Relaxed structures: amorphous Al38Ba24Si21La17 oxynitride with 38% N

A learned potential made each cell by melting and quenching, and DFT then relaxed it at 0 K.

A cell of the glass, with its volume free (Al17Ba11La8N21O35Si9), relaxed in r2SCAN+rVV10:
101
Lattice="11.4953 0 0 0 11.4953 0 0 0 11.4953" pbc="T T T"
O 6.904 7.097 0.122
Al 10.288 6.437 0.193
O 4.102 8.72 0.323
N 7.248 9.806 0.357
Ba 3.843 6.235 0.456
Si 8.525 3.979 0.628
Si 8.058 8.291 0.606
N 0.649 6.554 0.671
O 9.585 2.743 0.792
O 1.071 11.234 0.806
Ba 3.674 11.239 0.881
Si 4.635 2.631 0.951
N 2.956 2.329 1.059
O 9.341 5.323 1.105
La 7.942 1.014 1.715
O 5.63 1.458 1.678
N 4.702 4.08 1.795
Ba 0.01 9.077 1.772
O 7.569 3.713 1.963
N 0.858 4.053 2.027
Si 1.079 5.743 2.187
N 8.365 8.124 2.266
Al 2.844 3.835 2.371
Ba 5.523 9.029 2.55
Al 6.144 4.536 2.712
N 2.739 5.912 2.694
O 6.191 6.293 2.925
Ba 1.063 1.094 2.998
La 10.182 4.016 3.124
O 10.025 10.577 3.18
Al 7.742 6.892 3.471
O 3.728 10.834 3.489
N 0.336 6.534 3.608
Al 8.604 9.331 3.585
N 9.642 1.743 3.803
O 2.854 3.094 3.996
N 7.703 10.967 4.024
Al 2.148 6.914 4.086
Si 9.279 0.16 4.254
O 1.017 10.23 4.315
O 6.138 4.067 4.409
Ba 4.976 1.598 4.46
N 8.705 5.699 4.562
O 7.234 8.266 4.596
O 2.936 8.36 4.823
O 9.854 8.584 4.781
Al 2.728 10.202 4.771
N 0.246 3.813 5.236
Al 11.086 9.791 5.227
Al 0.307 5.614 5.267
Ba 4.944 6.414 5.299
Al 2.12 3.78 5.443
Al 7.443 4.599 5.46
O 2.164 5.747 5.558
Al 9.485 7.05 5.616
N 9.941 11.201 5.83
La 10.319 2.22 6.129
O 7.927 3.076 6.214
O 3.054 11.406 6.159
La 7.538 9.984 6.37
O 10.9 6.453 6.499
O 6.566 0.773 6.647
N 2.958 3.024 6.877
N 6.822 5.529 6.872
O 0.179 9.493 6.916
O 8.569 7.724 7.018
O 0.594 0.978 7.196
Al 2.314 1.321 7.166
Si 7.398 2.002 7.369
O 6.009 8.141 7.416
Al 11.023 11.084 7.423
Ba 2.042 7.77 7.46
Si 7.15 6.979 7.564
La 4.732 11.335 8.143
N 8.866 1.773 8.164
Ba 9.264 4.634 8.372
O 6.273 2.576 8.477
O 3.638 9.402 8.667
O 2.961 1.077 8.837
La 3.992 3.729 8.904
N 7.629 10.33 8.986
O 7.673 6.775 9.134
La 9.79 8.588 9.085
N 10.483 10.875 9.134
Al 8.906 0.317 9.258
O 0.812 7.751 9.696
O 5.207 5.68 9.777
O 2.08 5.296 9.956
La 5.358 8.511 9.972
Ba 1.479 10.452 9.958
Al 6.856 2.503 10.204
O 10.864 5.607 10.156
O 5.371 11.003 10.34
Al 6.847 5.784 10.393
Si 0.887 6.291 10.44
Si 7.017 10.867 10.537
N 7.744 0.936 10.737
N 7.711 4.147 10.651
O 5.194 2.666 10.862
Ba 0.7 2.705 11.27
N 9.544 8.028 11.299

A cell of the glass, with its volume free (Al17Ba11La7N22O34Si10), relaxed in r2SCAN+rVV10:
101
Lattice="11.6205 0 0 0 11.6205 0 0 0 11.6205" pbc="T T T"
O 8.684 7.76 0.157
La 10.02 9.717 0.159
Ba 3.774 4.724 0.298
N 1.495 11.452 0.328
Ba 7.932 4.159 0.536
O 0.527 8.89 0.611
O 1.084 2.832 0.721
La 6.337 7.951 0.708
O 2.108 6.583 0.971
O 3.755 1.826 1.105
O 9.96 5.609 1.132
Al 2.061 1.374 1.186
O 3.012 9.41 1.284
Si 1.356 10.076 1.355
O 6.357 10.289 1.46
Al 9.205 0.819 1.642
Si 9.13 6.918 1.597
O 7.933 1.942 1.939
O 5.751 4.229 2.025
Al 3.115 7.544 2.036
N 4.784 6.831 2.118
O 10.779 1.394 2.186
N 9.116 10.721 2.249
Al 0.293 2.807 2.308
N 7.588 6.377 2.349
N 9.978 7.99 2.538
La 5.77 1.887 2.692
Si 5.92 5.707 2.707
N 0.415 10.409 2.811
Al 7.46 10.354 2.885
N 1.481 1.449 3.006
Ba 0.297 6.316 3.021
Si 0.086 0.424 3.299
Al 10.218 9.606 3.266
O 11.468 3.945 3.457
O 2.53 7.911 3.634
Ba 4.515 9.844 3.668
O 6.682 11.537 3.941
O 7.258 8.844 3.984
Al 7.512 6.957 4.174
N 6.089 5.707 4.401
O 3.923 0.701 4.455
Al 2.391 1.648 4.563
N 10.939 0.628 4.766
N 5.915 2.764 4.901
N 9.872 9.702 5.09
O 2.79 3.139 5.37
Ba 10.353 3.111 5.55
Si 6.296 4.356 5.476
Al 8.305 8.893 5.567
Ba 1.272 9.159 5.56
N 8.224 7.126 5.838
O 1.852 0.568 5.928
O 7.911 4.271 5.939
Si 10.302 11.149 5.851
La 6.637 0.798 6.028
Ba 4.097 6.814 5.967
Al 3.545 0.054 6.139
Al 4.401 2.865 6.057
N 3.894 9.916 6.263
O 1.403 6.706 6.642
O 8.982 0.193 6.717
N 5.08 4.452 6.739
Al 8.766 5.653 6.727
O 10.57 5.714 6.66
O 7.423 9.774 6.862
N 4.359 1.32 7.239
N 11.362 10.851 7.21
Al 0.828 0.759 7.39
Si 0.03 6.591 7.517
O 0.127 2.367 7.594
Ba 2.151 4.173 7.911
O 11.15 8.163 7.917
Si 8.229 10.826 7.928
O 5.311 7.487 8.231
La 5.095 9.871 8.25
O 8.427 5.271 8.401
Si 10.833 9.755 8.407
N 6.99 0.107 8.581
N 1.79 0.604 8.941
Al 3.546 1.118 8.929
Ba 6.355 3.884 8.889
O 0.39 5.888 8.948
N 9.239 9.95 8.943
Ba 7.939 7.491 9.073
O 3.356 6.432 9.758
Si 4.892 7.077 9.798
O 0.043 9.966 9.808
O 3.747 2.663 9.873
O 2.56 9.467 10.043
Al 1.543 10.894 10.129
Ba 11.277 2.02 10.209
N 4.394 11.608 10.372
La 1.392 7.425 10.503
N 5.052 8.698 10.525
N 5.972 6.044 10.617
La 7.052 0.077 10.904
Al 4.5 1.662 11.146
Al 3.866 9.949 11.13
O 6.17 2.151 11.292
O 9.364 0.584 11.479

A cell of the glass, with its volume free (Al17Ba11La8N21O35Si9), relaxed in r2SCAN+rVV10:
101
Lattice="11.6535 0 0 0 11.6535 0 0 0 11.6535" pbc="T T T"
Al 0.952 3.034 0.047
N 5.367 2.555 0.192
N 10.848 8.442 0.235
Si 9.806 9.847 0.397
O 10.91 11.092 0.472
N 3.51 0.228 0.581
Si 0.925 8.023 0.597
O 1.861 9.389 0.586
Al 3.559 10.059 0.687
La 10.12 5.473 0.815
O 7.872 3.401 1.119
Al 4.872 1.272 1.434
N 0.627 1.598 1.35
N 1.395 4.209 1.413
N 8.564 10.005 1.517
Al 7.883 0.124 1.581
O 8.309 6.392 1.557
Ba 6.704 8.286 1.668
Al 2.294 0.831 1.854
N 0.93 7.025 1.922
Al 10.918 0.416 2.015
O 4.401 9.336 2.018
N 9.264 1.112 2.267
O 6.269 0.495 2.393
Al 8.947 2.867 2.44
Si 1.707 5.579 2.38
Al 0.307 3.097 2.497
N 10.376 3.944 2.503
O 3.399 5.664 2.465
O 3.628 1.824 2.666
O 2.039 11.22 3.106
Ba 10.222 8.453 3.278
Ba 6.78 5.121 3.389
O 11.144 10.991 3.362
Ba 3.013 8.026 3.669
O 8.13 3.186 4.007
O 1.319 5.301 3.974
O 0.694 2.49 4.08
La 3.125 3.56 4.243
Si 0.867 10.797 4.194
Ba 4.348 11.22 4.326
O 8.581 6.543 4.486
O 0.947 9.226 4.578
La 7.591 1.169 4.833
Ba 10.436 4.466 4.973
O 1.036 0.059 5.514
O 4.932 4.36 5.462
Al 0.79 1.788 5.7
N 5.515 1.51 5.796
N 9.354 8.861 5.76
Si 8.631 7.346 5.9
N 4.248 8.672 5.964
N 6.683 10.576 6.135
O 2.248 2.679 6.157
O 9.348 0.2 6.48
O 7.053 7.499 6.534
Al 5.975 8.929 6.461
Al 8.481 10.259 6.524
Al 5.366 3.097 6.732
Ba 0.263 7.942 6.693
N 11.168 2.328 6.926
O 9.476 6.372 6.954
Al 5.596 0.218 7.122
Ba 4.71 6.067 7.338
O 7.055 3.461 7.356
Al 3.741 9.491 7.52
Si 10.265 1.059 7.608
O 3.978 11.218 7.645
O 1.893 6.043 8.047
La 1.936 3.675 8.184
N 4.2 3.363 8.252
O 8.367 9.939 8.269
O 2.353 8.852 8.435
O 5.324 8.884 8.448
Ba 9.828 4.306 8.534
O 9.068 1.794 8.566
Al 7.336 2.311 8.649
N 6.248 0.858 8.728
N 10.988 0.032 8.83
N 11.08 8.803 9.034
Al 9.943 10.184 8.983
Ba 8.04 7.418 9.059
Al 2.359 7.191 9.31
La 4.171 1.574 9.835
N 4.052 6.909 9.927
La 1.195 10.287 9.929
Si 4.897 8.328 10.029
O 10.141 6.393 10.093
La 6.857 10.772 10.11
O 7.589 3.219 10.185
Si 11.119 7.681 10.273
O 2.193 2.865 10.473
O 9.148 10.119 10.573
N 1.113 7.352 10.654
O 4.178 9.678 10.675
O 6.366 8.304 10.766
La 9.927 1.378 10.869
O 11.066 3.404 10.857
N 7.632 0.885 11.532
Si 7.046 2.533 11.616
Ba 3.863 4.814 11.645

A cell of the glass, with its volume free (Al17Ba10La8N21O34Si9), relaxed in r2SCAN+rVV10:
99
Lattice="11.4072 0 0 0 11.4072 0 0 0 11.4072" pbc="T T T"
La 9 2.923 0.206
N 11.021 9.697 0.2
N 10.449 4.892 0.476
O 6.911 3.118 0.929
Al 5.73 4.382 0.912
N 0.643 7.286 0.892
La 8.533 10.244 0.91
O 6.62 5.89 0.996
Ba 2.41 3.183 1.069
Al 5.192 8.816 1.107
O 1.552 0.546 1.209
O 9.69 0.997 1.215
O 6.687 0.268 1.256
O 4.021 7.452 1.368
Si 0.105 8.874 1.623
N 4.34 10.282 1.731
N 6.869 8.482 1.868
N 4.378 1.613 2.058
Al 2.601 10.799 2.113
Si 5.291 0.195 2.209
O 4.523 4.585 2.208
Al 10.108 5.176 2.275
Si 7.046 6.846 2.305
N 1.475 9.317 2.517
N 8.714 6.459 2.585
N 10.12 9.017 2.65
O 9.502 3.59 2.832
La 2.299 7.014 2.805
La 7.554 1.903 3.15
Ba 11.362 1.365 3.377
Si 9.816 7.476 3.386
O 2.03 2.843 3.537
N 11.158 6.312 3.532
Al 3.381 1.683 3.564
Si 5.281 4.793 3.618
O 6.029 0.165 3.711
N 6.163 6.31 3.716
N 2.551 11.365 3.949
O 6.319 3.633 4.029
Al 1.494 9.837 4.32
Al 10.057 9.8 4.424
O 8.933 11.189 4.421
Ba 6.582 9.372 4.558
O 4.197 5.146 4.838
Ba 8.53 4.969 5.033
N 9.684 8.053 5.029
N 1.888 8.104 5.1
O 4.114 1.826 5.17
Al 0.114 7.214 5.171
N 0.084 10.443 5.321
Al 5.386 6.357 5.421
Al 3.25 0.326 5.644
O 8.29 2.244 5.569
Al 9.15 0.747 5.939
Ba 2.264 3.608 5.947
O 4.862 7.867 5.943
Al 3.345 8.682 6.146
O 4.133 10.31 6.185
O 10.688 1.415 6.464
O 6.509 5.639 6.53
O 11.293 6.27 6.6
Ba 6.053 1.823 6.71
Al 0.5 0.145 6.77
N 2.098 1.088 6.806
O 8.544 11.155 7.256
Ba 9.688 8.689 7.737
O 2.994 8.483 7.859
Ba 9.868 3.392 7.976
Si 6.869 6.164 8.05
O 7.218 7.79 8.039
O 0.854 4.142 8.176
La 1.322 6.527 8.225
O 8.235 5.385 8.498
Al 2.225 0.869 8.594
La 5.538 9.476 8.559
N 0.779 10.844 8.564
O 3.317 4.476 8.69
O 5.617 3.074 8.799
O 6.446 0.133 8.88
Al 2.253 9.754 8.876
Al 8.216 0.054 9
N 5.557 5.942 9.104
O 3.452 11.04 9.155
Si 4.9 4.4 9.289
Si 1.879 3.844 9.423
O 9.131 1.46 9.655
N 1.976 2.214 9.85
N 11.003 6.975 9.813
O 8.508 9.988 9.944
O 2.023 8.548 10.125
N 1.616 5.152 10.564
Ba 4.995 1.26 10.706
La 3.76 6.861 10.655
Ba 8.295 6.988 10.677
Al 0.401 8.353 10.711
O 5.283 8.703 10.7
La 0.071 0.424 10.849
O 4.616 4.262 10.947
Si 0.174 5.942 11.176

A cell of the glass, with its volume free (Al16Ba11La7N21O34Si10), relaxed in r2SCAN+rVV10:
99
Lattice="11.5707 0 0 0 11.5707 0 0 0 11.5707" pbc="T T T"
N 10.379 7.713 0.077
Al 8.503 8.03 0.142
Ba 2.931 7.698 0.234
O 4.916 5.561 0.261
Al 6.513 9.474 0.389
Al 6.661 5.515 0.702
La 0.18 3.242 1.022
N 5.258 10.677 1.026
Ba 3.574 1.316 1.24
N 10.359 4.941 1.424
N 7.383 8.381 1.627
Ba 10.827 10.68 1.664
O 1.985 3.179 2.244
O 1.34 9.096 2.191
La 3.93 4.665 2.433
Ba 8.185 3.453 2.486
N 6.535 5.506 2.538
La 0.014 6.877 2.456
Al 4.716 10.113 2.632
O 2.631 6.746 2.69
Al 6.481 7.272 2.801
O 10.781 2.029 2.964
N 4.637 2.641 3.095
Al 8.468 8.898 3.094
O 3.16 10.801 3.097
O 10.12 8.414 3.165
O 8.691 10.662 3.243
N 4.837 8.266 3.342
Si 1.869 9.817 3.562
O 5.949 10.484 3.858
Si 3.403 7.419 3.966
O 7.181 1.49 4.142
O 0.732 10.849 4.093
Al 7.457 11.365 4.229
N 7.336 8.079 4.327
Ba 2.116 1.575 4.409
Al 5.648 2.333 4.508
Al 10.522 2.512 4.606
O 0.105 5.941 4.582
Si 5.933 8.944 4.601
O 9.583 4.08 4.676
N 2.497 8.676 4.751
O 3.818 6.176 4.954
Si 10.847 4.882 5.463
O 0.23 3.465 5.552
Ba 7.716 5.805 5.567
O 6.458 3.475 5.652
O 9.954 1.425 5.837
O 4.489 1.65 5.752
Ba 10.349 10.436 5.849
N 7.702 10.947 5.996
N 5.349 9.212 6.153
Al 3.46 9.369 6.282
La 7.811 1.749 6.701
Ba 1.669 6.562 6.72
N 2.923 11.074 6.684
Ba 4.495 4.301 6.938
N 10.3 5.548 6.906
Si 6.456 10.326 6.909
Si 4.1 0.618 6.968
O 5.592 0.075 7.51
O 6.484 5.817 7.848
N 3.186 8.346 7.802
O 3.582 1.692 8.16
Ba 11.208 2.827 8.167
O 6.923 9.504 8.24
Al 10.356 6.57 8.388
O 0.126 0.24 8.517
La 5.257 7.687 8.584
O 8.625 2.605 8.662
O 1.624 4.569 8.807
La 1.805 10.019 8.761
N 9.525 8.153 8.869
O 9.192 11.119 8.852
O 5.661 2.982 9.198
N 0.455 7.419 9.228
Al 8.386 9.537 9.209
La 7.952 4.719 9.297
Si 4.369 2.01 9.55
O 4.062 5.29 9.455
Si 10.61 11.408 9.647
N 10.376 5.221 9.822
Al 0.586 5.708 9.967
Si 2.698 4.521 10.1
Si 10.788 8.302 10.086
O 11.195 9.94 10.247
O 4.853 0.636 10.289
Ba 7.672 1.06 10.577
N 3.508 3.053 10.613
Al 5.111 4.217 10.615
O 5.235 8.952 10.66
O 2.766 10.33 10.755
O 10.433 0.874 10.883
Al 4.46 10.555 10.937
N 8.027 9.704 10.973
N 1.756 5.259 11.303
N 7.98 6.281 11.255
O 6.721 3.843 11.413
Al 9.802 5.852 11.519

A cell of the glass, with its volume free (Al17Ba10La7N20O34Si9), relaxed in r2SCAN+rVV10:
97
Lattice="11.2994 0 0 0 11.2994 0 0 0 11.2994" pbc="T T T"
Al 8.705 4.098 0.034
O 6.513 0.837 0.107
O 1.666 2.457 0.116
O 6.836 4.78 0.554
Si 0.183 2.916 0.748
N 9.192 5.817 0.717
Si 7.509 6.298 0.654
O 0.47 7.289 0.963
Al 9.286 1.426 1.153
O 6.629 9.655 1.362
La 4.15 10.626 1.423
O 8.611 3.007 1.508
Al 6.994 0.035 1.589
O 11.036 1.532 1.593
O 0.526 4.032 1.859
N 4.111 3.363 2.02
O 6.975 6.845 2.102
O 8.602 0.218 2.242
Ba 4.514 6.175 2.191
O 10.963 9.443 2.182
Si 0.723 8.196 2.329
N 2.334 8.726 2.309
O 5.788 0.636 2.684
La 6.287 3.069 2.883
La 2.379 2.798 2.961
Ba 8.484 8.608 2.977
La 9.962 4.783 3.302
O 4.57 9.567 3.469
O 0.219 7.312 3.698
Si 3.011 9.239 3.797
Ba 10.739 0.111 3.995
O 2.342 10.746 4.278
N 8.072 3.958 4.525
O 0.746 4.118 4.651
N 5.091 4.692 4.751
O 2.886 8.09 4.915
La 6.195 10.934 4.925
N 5.98 2.004 5.163
O 9.479 6.802 5.176
Si 10.957 7.619 5.294
O 10.596 9.217 5.36
N 8.535 1.208 5.639
Si 7.558 2.577 5.585
Al 6.753 4.927 5.566
N 7.825 9.291 5.61
N 2.875 2.212 5.732
Al 4.702 3.165 5.745
Al 2.862 0.343 5.772
Al 1.091 2.957 5.91
Ba 2.787 5.704 5.911
O 11.103 1.838 5.995
Al 8.14 7.622 6.275
O 4.277 10.742 6.304
O 6.998 6.379 6.487
N 0.485 7.163 6.691
Al 9.29 9.714 6.662
Si 9.738 1.312 6.811
N 7.297 3.618 6.994
La 2.436 8.832 7.06
O 1.76 11.201 7.063
O 4.295 3.772 7.426
Ba 9.931 4.996 7.393
O 1.427 3.676 7.501
N 10.081 11.102 7.473
Al 2.945 2.694 7.684
N 9.165 8.11 7.853
N 9.477 2.404 8.121
Al 0.435 10.912 8.143
O 3.453 7.243 8.179
Al 11.01 7.848 8.323
Si 7.816 2.843 8.398
Ba 4.935 11.042 8.734
Ba 5.607 5.977 8.787
O 6.983 1.495 8.863
N 0.712 9.291 8.956
N 3.167 1.825 9.247
O 0.529 0.949 9.494
Al 8.345 8.466 9.539
O 11.088 6.501 9.558
Al 10.232 1.902 9.702
O 7.885 3.864 9.694
N 7.244 9.926 9.666
Ba 1.71 4.755 9.878
Al 7.664 0.337 10.086
Si 2.018 1.258 10.285
N 7.145 7.354 10.633
Ba 2.643 7.897 10.625
O 9.695 8.481 10.75
N 9.33 0.692 10.76
Ba 5.088 3.181 10.802
N 10.483 3.369 10.789
O 3.821 5.625 10.855
O 4.649 9.34 10.9
Al 6.383 9.001 11.024
Al 10.394 6.894 11.169
La 11.059 10.269 11.181
O 2.27 11.222 11.182
